Relaxed structures from a DFT study of interstitial B at the 1/2⟨110⟩ 60° dislocation in Cu (Fm-3m)

They can include metastable forms and reference structures, such as a clean host or a free molecule. Learned potentials proposed many of the starting structures, and made any amorphous part.

The defect in the dipole's cell (BCu630), relaxed in PBEsol with the first 417 atoms held:
631
Lattice="38.3183 0 -0.6299 1.134 24.7042 0.6525 0 0 7.559" pbc="T T T"
Cu 18.339 0.992 -0.262
Cu 37.302 9.267 -0.253
Cu 19.851 2.97 -0.183
Cu 34.447 11.239 -0.177
Cu 25.798 4.902 -0.086
Cu 21.376 4.965 -0.121
Cu 16.905 5.121 -0.135
Cu 22.924 6.986 -0.073
Cu 27.272 6.958 -0.053
Cu 31.613 7.018 -0.056
Cu 18.603 7.118 -0.092
Cu 35.933 7.139 -0.117
Cu 33.022 9.123 -0.106
Cu 36.321 1.027 0.007
Cu 33.232 2.956 -0.027
Cu 37.722 3.107 0.033
Cu 30.205 4.933 -0.049
Cu 34.618 5.036 -0.019
Cu 24.434 9.028 -0.037
Cu 20.152 9.137 -0.045
Cu 1.882 7.311 0.271
Cu 2.519 1.179 0.718
Cu 0.779 5.183 0.729
Cu 37.773 19.651 0.664
Cu 39.147 21.733 0.676
Cu 3.948 3.23 0.837
Cu 7.054 1.239 0.867
Cu 38.01 13.446 0.908
Cu 16.083 1.089 0.986
Cu 11.574 1.232 0.953
Cu 8.514 3.272 1.002
Cu 5.376 5.264 1.049
Cu 36.582 11.314 0.997
Cu 17.604 3.058 1.067
Cu 13.071 3.241 1.051
Cu 19.151 5.034 1.129
Cu 14.624 5.216 1.125
Cu 9.965 5.306 1.124
Cu 38.073 7.225 1.056
Cu 35.164 9.186 1.094
Cu 34.068 0.947 1.237
Cu 23.59 4.921 1.154
Cu 28.002 4.907 1.194
Cu 32.408 4.977 1.225
Cu 20.756 7.04 1.176
Cu 25.098 6.959 1.198
Cu 29.444 6.98 1.209
Cu 33.777 7.071 1.185
Cu 16.478 7.215 1.163
Cu 8.213 7.37 1.197
Cu 12.332 7.409 1.169
Cu 22.288 9.067 1.22
Cu 30.876 9.075 1.191
Cu 18.027 9.23 1.212
Cu 13.807 9.441 1.219
Cu 9.595 9.493 1.25
Cu 35.471 3.026 1.258
Cu 36.843 5.107 1.274
Cu 5.38 9.435 1.33
Cu 19.519 11.247 1.256
Cu 6.79 11.538 1.327
Cu 15.279 11.455 1.26
Cu 11.032 11.574 1.276
Cu 16.753 13.47 1.3
Cu 8.23 13.638 1.325
Cu 12.496 13.624 1.302
Cu 9.696 15.72 1.333
Cu 13.987 15.659 1.337
Cu 6.839 17.767 1.347
Cu 3.883 19.775 1.335
Cu 2.234 23.81 1.326
Cu 4.005 7.338 1.35
Cu 2.533 11.462 1.442
Cu 3.964 13.57 1.393
Cu 1.111 15.571 1.445
Cu 5.401 15.675 1.358
Cu 2.503 17.683 1.365
Cu 15.524 17.684 1.382
Cu 11.186 17.778 1.36
Cu 17.148 19.687 1.429
Cu 8.288 19.837 1.367
Cu 12.703 19.811 1.406
Cu 5.296 21.849 1.355
Cu 9.753 21.882 1.421
Cu 6.732 23.905 1.412
Cu 1.119 9.351 1.524
Cu 14.21 21.822 1.469
Cu 15.713 23.815 1.548
Cu 11.227 23.913 1.505
Cu 0.26 1.11 1.93
Cu 38.3 23.733 1.927
Cu 1.669 3.186 1.986
Cu 38.663 17.619 2.031
Cu 4.785 1.219 2.052
Cu 9.318 1.248 2.18
Cu 13.827 1.177 2.232
Cu 6.231 3.251 2.2
Cu 3.078 5.236 2.17
Cu 38.716 11.397 2.162
Cu 37.29 15.494 2.156
Cu 18.339 0.992 2.257
Cu 19.851 2.97 2.336
Cu 15.343 3.156 2.32
Cu 10.794 3.279 2.294
Cu 37.302 9.267 2.267
Cu 34.447 11.239 2.343
Cu 25.798 4.902 2.434
Cu 21.376 4.965 2.399
Cu 16.905 5.121 2.384
Cu 7.662 5.286 2.365
Cu 12.299 5.29 2.387
Cu 22.924 6.986 2.447
Cu 18.603 7.118 2.427
Cu 35.933 7.139 2.403
Cu 14.389 7.326 2.424
Cu 10.282 7.41 2.438
Cu 33.022 9.123 2.414
Cu 36.321 1.027 2.526
Cu 33.232 2.956 2.492
Cu 30.205 4.933 2.47
Cu 34.618 5.036 2.501
Cu 27.272 6.958 2.466
Cu 31.613 7.018 2.463
Cu 6.117 7.343 2.503
Cu 24.434 9.028 2.483
Cu 20.152 9.137 2.475
Cu 15.915 9.339 2.473
Cu 7.49 9.461 2.54
Cu 11.7 9.499 2.49
Cu 17.398 11.351 2.517
Cu 13.156 11.537 2.525
Cu 37.722 3.107 2.552
Cu 4.665 11.505 2.634
Cu 8.911 11.566 2.556
Cu 18.872 13.364 2.558
Cu 6.098 13.609 2.611
Cu 10.362 13.648 2.569
Cu 14.627 13.561 2.56
Cu 16.121 15.583 2.602
Cu 7.548 15.706 2.6
Cu 11.843 15.705 2.593
Cu 4.669 17.732 2.61
Cu 13.359 17.744 2.632
Cu 9.011 17.784 2.611
Cu 1.675 19.72 2.579
Cu 6.086 19.815 2.609
Cu 10.493 19.836 2.647
Cu 3.066 21.799 2.589
Cu 7.524 21.876 2.647
Cu 4.482 23.87 2.623
Cu 3.256 9.406 2.669
Cu 1.828 13.517 2.715
Cu 3.254 15.63 2.651
Cu 14.919 19.76 2.68
Cu 16.449 21.751 2.742
Cu 11.98 21.866 2.709
Cu 8.982 23.918 2.724
Cu 1.882 7.311 2.79
Cu 17.964 23.725 2.821
Cu 13.468 23.881 2.791
Cu 2.519 1.179 3.238
Cu 0.779 5.183 3.249
Cu 37.773 19.651 3.183
Cu 39.147 21.733 3.195
Cu 7.054 1.239 3.387
Cu 3.948 3.23 3.357
Cu 38.01 13.446 3.427
Cu 16.083 1.089 3.505
Cu 11.574 1.232 3.472
Cu 8.514 3.272 3.521
Cu 36.582 11.314 3.517
Cu 17.604 3.058 3.587
Cu 13.071 3.241 3.571
Cu 19.151 5.034 3.649
Cu 14.624 5.216 3.644
Cu 5.376 5.264 3.569
Cu 9.965 5.306 3.644
Cu 38.073 7.225 3.576
Cu 35.164 9.186 3.614
Cu 23.59 4.921 3.674
Cu 28.002 4.907 3.713
Cu 32.408 4.977 3.744
Cu 20.756 7.04 3.696
Cu 25.098 6.959 3.718
Cu 29.444 6.98 3.729
Cu 33.777 7.071 3.705
Cu 16.478 7.215 3.683
Cu 8.213 7.37 3.717
Cu 12.332 7.409 3.689
Cu 22.288 9.067 3.739
Cu 30.876 9.075 3.711
Cu 18.027 9.23 3.732
Cu 13.807 9.441 3.739
Cu 34.068 0.947 3.757
Cu 35.471 3.026 3.777
Cu 36.843 5.107 3.793
Cu 5.38 9.435 3.849
Cu 9.595 9.493 3.769
Cu 19.519 11.247 3.776
Cu 6.79 11.538 3.847
Cu 15.279 11.455 3.779
Cu 11.032 11.574 3.796
Cu 16.753 13.47 3.819
Cu 8.23 13.638 3.844
Cu 12.496 13.624 3.822
Cu 2.234 23.81 3.846
Cu 4.005 7.338 3.87
Cu 3.964 13.57 3.913
Cu 5.401 15.675 3.878
Cu 9.696 15.72 3.853
Cu 13.987 15.659 3.857
Cu 2.503 17.683 3.885
Cu 15.524 17.684 3.902
Cu 6.839 17.767 3.866
Cu 11.186 17.778 3.88
Cu 17.148 19.687 3.948
Cu 3.883 19.775 3.854
Cu 8.288 19.837 3.887
Cu 12.703 19.811 3.925
Cu 5.296 21.849 3.875
Cu 9.753 21.882 3.941
Cu 6.732 23.905 3.932
Cu 1.119 9.351 4.043
Cu 2.533 11.462 3.961
Cu 1.111 15.571 3.965
Cu 14.21 21.822 3.989
Cu 11.227 23.913 4.024
Cu 15.713 23.815 4.068
Cu 0.26 1.11 4.449
Cu 38.3 23.733 4.447
Cu 1.669 3.186 4.505
Cu 38.663 17.619 4.55
Cu 4.785 1.219 4.571
Cu 9.318 1.248 4.7
Cu 6.231 3.251 4.719
Cu 3.078 5.236 4.69
Cu 38.716 11.397 4.681
Cu 37.29 15.494 4.676
Cu 18.339 0.992 4.777
Cu 13.827 1.177 4.751
Cu 15.343 3.156 4.84
Cu 10.794 3.279 4.814
Cu 37.302 9.267 4.786
Cu 19.851 2.97 4.856
Cu 21.376 4.965 4.919
Cu 16.905 5.121 4.904
Cu 7.662 5.286 4.885
Cu 12.299 5.29 4.907
Cu 18.603 7.118 4.947
Cu 35.933 7.139 4.922
Cu 14.389 7.326 4.943
Cu 33.022 9.123 4.934
Cu 34.447 11.239 4.862
Cu 36.321 1.027 5.046
Cu 33.232 2.956 5.012
Cu 25.798 4.902 4.953
Cu 30.205 4.933 4.99
Cu 34.618 5.036 5.02
Cu 22.924 6.986 4.966
Cu 27.272 6.958 4.986
Cu 31.613 7.018 4.983
Cu 6.117 7.343 5.022
Cu 10.282 7.41 4.958
Cu 24.434 9.028 5.003
Cu 20.152 9.137 4.994
Cu 15.915 9.339 4.992
Cu 11.7 9.499 5.01
Cu 17.398 11.351 5.037
Cu 13.156 11.537 5.045
Cu 37.722 3.107 5.072
Cu 7.49 9.461 5.06
Cu 8.911 11.566 5.076
Cu 18.872 13.364 5.078
Cu 6.098 13.609 5.131
Cu 10.362 13.648 5.089
Cu 14.627 13.561 5.08
Cu 16.121 15.583 5.122
Cu 7.548 15.706 5.12
Cu 11.843 15.705 5.113
Cu 4.669 17.732 5.129
Cu 9.011 17.784 5.13
Cu 1.675 19.72 5.099
Cu 6.086 19.815 5.129
Cu 3.066 21.799 5.109
Cu 4.482 23.87 5.142
Cu 3.256 9.406 5.188
Cu 4.665 11.505 5.153
Cu 1.828 13.517 5.234
Cu 3.254 15.63 5.17
Cu 13.359 17.744 5.151
Cu 10.493 19.836 5.167
Cu 14.919 19.76 5.199
Cu 7.524 21.876 5.167
Cu 11.98 21.866 5.229
Cu 8.982 23.918 5.244
Cu 1.882 7.311 5.31
Cu 16.449 21.751 5.262
Cu 17.964 23.725 5.341
Cu 13.468 23.881 5.311
Cu 37.773 19.651 5.703
Cu 39.147 21.733 5.715
Cu 2.519 1.179 5.758
Cu 0.779 5.183 5.768
Cu 7.054 1.239 5.907
Cu 3.948 3.23 5.877
Cu 38.01 13.446 5.947
Cu 16.083 1.089 6.025
Cu 11.574 1.232 5.992
Cu 8.514 3.272 6.041
Cu 36.582 11.314 6.036
Cu 17.604 3.058 6.107
Cu 13.071 3.241 6.09
Cu 5.376 5.264 6.088
Cu 38.073 7.225 6.096
Cu 35.164 9.186 6.133
Cu 23.59 4.921 6.194
Cu 28.002 4.907 6.233
Cu 19.151 5.034 6.168
Cu 14.624 5.216 6.164
Cu 9.965 5.306 6.164
Cu 20.756 7.04 6.215
Cu 25.098 6.959 6.237
Cu 29.444 6.98 6.249
Cu 33.777 7.071 6.224
Cu 16.478 7.215 6.202
Cu 8.213 7.37 6.236
Cu 12.332 7.409 6.209
Cu 30.876 9.075 6.231
Cu 34.068 0.947 6.277
Cu 35.471 3.026 6.297
Cu 32.408 4.977 6.264
Cu 36.843 5.107 6.313
Cu 22.288 9.067 6.259
Cu 18.027 9.23 6.251
Cu 13.807 9.441 6.258
Cu 9.595 9.493 6.289
Cu 19.519 11.247 6.296
Cu 15.279 11.455 6.299
Cu 11.032 11.574 6.316
Cu 16.753 13.47 6.339
Cu 12.496 13.624 6.342
Cu 4.005 7.338 6.389
Cu 5.38 9.435 6.369
Cu 6.79 11.538 6.367
Cu 3.964 13.57 6.433
Cu 8.23 13.638 6.364
Cu 5.401 15.675 6.397
Cu 9.696 15.72 6.373
Cu 13.987 15.659 6.377
Cu 2.503 17.683 6.404
Cu 15.524 17.684 6.422
Cu 6.839 17.767 6.386
Cu 11.186 17.778 6.4
Cu 3.883 19.775 6.374
Cu 8.288 19.837 6.406
Cu 12.703 19.811 6.445
Cu 5.296 21.849 6.395
Cu 2.234 23.81 6.365
Cu 2.533 11.462 6.481
Cu 1.111 15.571 6.484
Cu 17.148 19.687 6.468
Cu 14.21 21.822 6.509
Cu 9.753 21.882 6.461
Cu 6.732 23.905 6.452
Cu 11.227 23.913 6.544
Cu 1.119 9.351 6.563
Cu 15.713 23.815 6.588
Cu 0.26 1.11 6.969
Cu 1.669 3.186 7.025
Cu 38.3 23.733 6.966
Cu 4.785 1.219 7.091
Cu 38.663 17.619 7.07
Cu 9.318 1.248 7.22
Cu 6.231 3.251 7.239
Cu 3.078 5.236 7.209
Cu 38.716 11.397 7.201
Cu 37.29 15.494 7.196
Cu 13.827 1.177 7.271
Cu 10.794 3.279 7.334
Cu 15.343 3.156 7.359
Cu 7.662 5.286 7.405
Cu 12.299 5.29 7.426
Cu 6.117 7.343 7.542
Cu 14.389 7.326 7.463
Cu 10.282 7.41 7.478
Cu 15.915 9.339 7.512
Cu 11.7 9.499 7.53
Cu 7.49 9.461 7.58
Cu 17.398 11.351 7.556
Cu 13.156 11.537 7.565
Cu 8.911 11.566 7.595
Cu 18.872 13.364 7.599
Cu 10.362 13.648 7.61
Cu 14.627 13.561 7.599
Cu 16.121 15.583 7.641
Cu 7.548 15.706 7.64
Cu 11.843 15.705 7.633
Cu 4.669 17.732 7.649
Cu 1.675 19.72 7.619
Cu 6.086 19.815 7.648
Cu 3.066 21.799 7.628
Cu 3.256 9.406 7.708
Cu 4.665 11.505 7.673
Cu 6.098 13.609 7.651
Cu 3.254 15.63 7.69
Cu 13.359 17.744 7.671
Cu 9.011 17.784 7.651
Cu 10.493 19.836 7.686
Cu 14.919 19.76 7.72
Cu 7.524 21.876 7.688
Cu 11.98 21.866 7.75
Cu 4.482 23.87 7.662
Cu 1.828 13.517 7.754
Cu 16.449 21.751 7.781
Cu 8.982 23.918 7.763
Cu 13.468 23.881 7.83
Cu 17.964 23.725 7.86
Cu 22.831 0.863 -0.183
Cu 24.331 2.853 -0.091
Cu 28.77 2.862 -0.053
Cu 28.731 9.029 -0.052
Cu 30.182 11.123 -0.083
Cu 31.612 13.239 -0.141
Cu 27.33 0.791 -0.047
Cu 31.821 0.896 -0.027
Cu 25.906 11.085 -0.03
Cu 21.642 11.159 -0.009
Cu 23.104 13.188 0.011
Cu 27.35 13.159 -0.042
Cu 24.541 15.236 0.018
Cu 25.509 21.473 0.272
Cu 22.461 23.566 0.332
Cu 27.021 23.429 0.622
Cu 31.558 23.538 0.64
Cu 36.067 23.666 0.648
Cu 30.203 21.475 0.68
Cu 34.707 21.603 0.669
Cu 36.492 17.541 0.827
Cu 28.926 19.422 0.783
Cu 33.406 19.526 0.751
Cu 20.587 0.916 1.023
Cu 35.142 15.427 0.957
Cu 32.208 17.412 0.994
Cu 22.093 2.91 1.119
Cu 32.314 11.183 1.134
Cu 33.74 13.303 1.056
Cu 30.884 15.287 1.112
Cu 25.096 0.785 1.191
Cu 29.569 0.831 1.224
Cu 26.551 2.84 1.191
Cu 30.996 2.903 1.22
Cu 26.581 9.016 1.217
Cu 23.772 11.104 1.244
Cu 28.043 11.087 1.206
Cu 25.224 13.156 1.25
Cu 29.484 13.169 1.17
Cu 26.639 15.224 1.239
Cu 27.981 17.283 1.222
Cu 20.985 13.261 1.286
Cu 22.438 15.279 1.306
Cu 18.235 15.484 1.338
Cu 23.874 17.327 1.321
Cu 26.397 19.451 1.345
Cu 19.768 17.499 1.372
Cu 21.661 19.511 1.389
Cu 23.206 21.51 1.477
Cu 18.693 21.662 1.483
Cu 24.71 23.531 1.648
Cu 20.214 23.636 1.57
Cu 32.453 21.533 1.936
Cu 36.93 21.665 1.918
Cu 29.28 23.457 1.897
Cu 33.811 23.596 1.905
Cu 31.153 19.461 2.025
Cu 35.594 19.581 1.974
Cu 27.87 21.375 1.964
Cu 35.874 13.371 2.24
Cu 34.341 17.475 2.161
Cu 22.833 0.858 2.341
Cu 33.005 15.359 2.297
Cu 24.33 2.854 2.429
Cu 30.18 11.122 2.437
Cu 31.607 13.239 2.382
Cu 28.763 15.189 2.433
Cu 30.081 17.328 2.353
Cu 27.326 0.781 2.473
Cu 31.813 0.888 2.492
Cu 28.768 2.858 2.466
Cu 28.73 9.029 2.466
Cu 25.905 11.079 2.49
Cu 21.641 11.159 2.511
Cu 27.347 13.138 2.475
Cu 23.101 13.186 2.531
Cu 24.534 15.231 2.538
Cu 25.916 17.323 2.522
Cu 20.339 15.377 2.585
Cu 21.839 17.398 2.613
Cu 17.661 17.6 2.642
Cu 23.91 19.453 2.614
Cu 19.387 19.598 2.676
Cu 20.948 21.571 2.739
Cu 25.448 21.511 2.761
Cu 22.463 23.562 2.854
Cu 27.02 23.403 3.149
Cu 30.163 21.445 3.203
Cu 34.703 21.598 3.185
Cu 31.538 23.521 3.161
Cu 36.066 23.665 3.166
Cu 36.495 17.54 3.349
Cu 28.846 19.364 3.267
Cu 33.386 19.523 3.256
Cu 20.587 0.915 3.544
Cu 35.143 15.425 3.478
Cu 32.193 17.411 3.51
Cu 22.092 2.908 3.639
Cu 33.74 13.302 3.576
Cu 30.87 15.291 3.639
Cu 25.094 0.78 3.708
Cu 29.558 0.823 3.742
Cu 26.55 2.836 3.71
Cu 30.993 2.901 3.739
Cu 26.581 9.014 3.738
Cu 28.043 11.083 3.728
Cu 32.314 11.181 3.654
Cu 29.48 13.165 3.698
Cu 27.993 17.158 3.686
Cu 23.769 11.101 3.764
Cu 25.217 13.143 3.771
Cu 20.984 13.262 3.806
Cu 26.624 15.178 3.758
Cu 22.438 15.283 3.825
Cu 23.889 17.333 3.842
Cu 26.082 19.482 3.795
Cu 18.235 15.484 3.858
Cu 19.769 17.499 3.892
Cu 21.645 19.508 3.921
Cu 23.2 21.499 4.006
Cu 18.694 21.662 4.002
Cu 20.215 23.635 4.089
Cu 24.713 23.515 4.178
Cu 36.929 21.664 4.438
Cu 29.251 23.426 4.415
Cu 33.819 23.602 4.42
Cu 31.188 19.479 4.527
Cu 35.588 19.581 4.489
Cu 27.823 21.249 4.51
Cu 32.469 21.548 4.45
Cu 34.337 17.475 4.676
Cu 35.874 13.37 4.759
Cu 33.003 15.359 4.815
Cu 22.833 0.854 4.861
Cu 24.329 2.852 4.948
Cu 31.609 13.239 4.902
Cu 30.068 17.351 4.877
B 27.586 18.775 4.86
Cu 27.325 0.78 4.99
Cu 31.825 0.903 5.01
Cu 28.768 2.86 4.985
Cu 28.731 9.03 4.987
Cu 25.905 11.078 5.011
Cu 30.18 11.123 4.958
Cu 21.642 11.159 5.031
Cu 27.346 13.136 5.002
Cu 28.754 15.2 4.975
Cu 23.102 13.19 5.052
Cu 24.542 15.245 5.057
Cu 20.34 15.377 5.105
Cu 21.843 17.395 5.132
Cu 25.944 17.356 5.056
Cu 17.662 17.6 5.163
Cu 23.929 19.445 5.17
Cu 19.385 19.599 5.198
Cu 25.433 21.475 5.319
Cu 20.947 21.569 5.262
Cu 22.464 23.557 5.375
Cu 30.245 21.523 5.72
Cu 34.709 21.603 5.706
Cu 27.016 23.392 5.657
Cu 31.573 23.559 5.676
Cu 36.069 23.666 5.686
Cu 33.398 19.528 5.775
Cu 36.494 17.541 5.868
Cu 29.104 19.46 5.917
Cu 35.143 15.427 5.996
Cu 32.194 17.417 6.023
Cu 20.586 0.917 6.061
Cu 33.741 13.302 6.094
Cu 25.093 0.78 6.224
Cu 26.55 2.838 6.229
Cu 22.092 2.911 6.157
Cu 32.316 11.181 6.173
Cu 29.482 13.174 6.218
Cu 30.874 15.299 6.155
Cu 29.573 0.841 6.263
Cu 30.997 2.907 6.259
Cu 26.581 9.015 6.258
Cu 23.773 11.106 6.284
Cu 28.043 11.087 6.25
Cu 25.225 13.161 6.288
Cu 20.984 13.26 6.326
Cu 26.64 15.235 6.28
Cu 22.438 15.277 6.345
Cu 28.001 17.308 6.292
Cu 18.235 15.484 6.377
Cu 23.886 17.317 6.361
Cu 19.77 17.5 6.412
Cu 21.667 19.507 6.444
Cu 26.405 19.488 6.4
Cu 23.205 21.494 6.539
Cu 18.692 21.663 6.522
Cu 20.214 23.636 6.608
Cu 24.714 23.508 6.701
Cu 29.29 23.476 6.935
Cu 33.823 23.607 6.942
Cu 35.591 19.583 7.01
Cu 27.913 21.394 7.024
Cu 32.483 21.555 6.975
Cu 36.931 21.665 6.958
Cu 31.238 19.479 7.089
Cu 34.335 17.478 7.194
Cu 35.874 13.371 7.279
Cu 33.006 15.361 7.332
Cu 30.094 17.36 7.415
Cu 28.761 15.237 7.485
Cu 20.339 15.375 7.625
Cu 25.916 17.353 7.591
Cu 21.838 17.391 7.65
Cu 17.661 17.6 7.682
Cu 24.049 19.447 7.67
Cu 19.387 19.599 7.715
Cu 20.945 21.573 7.779
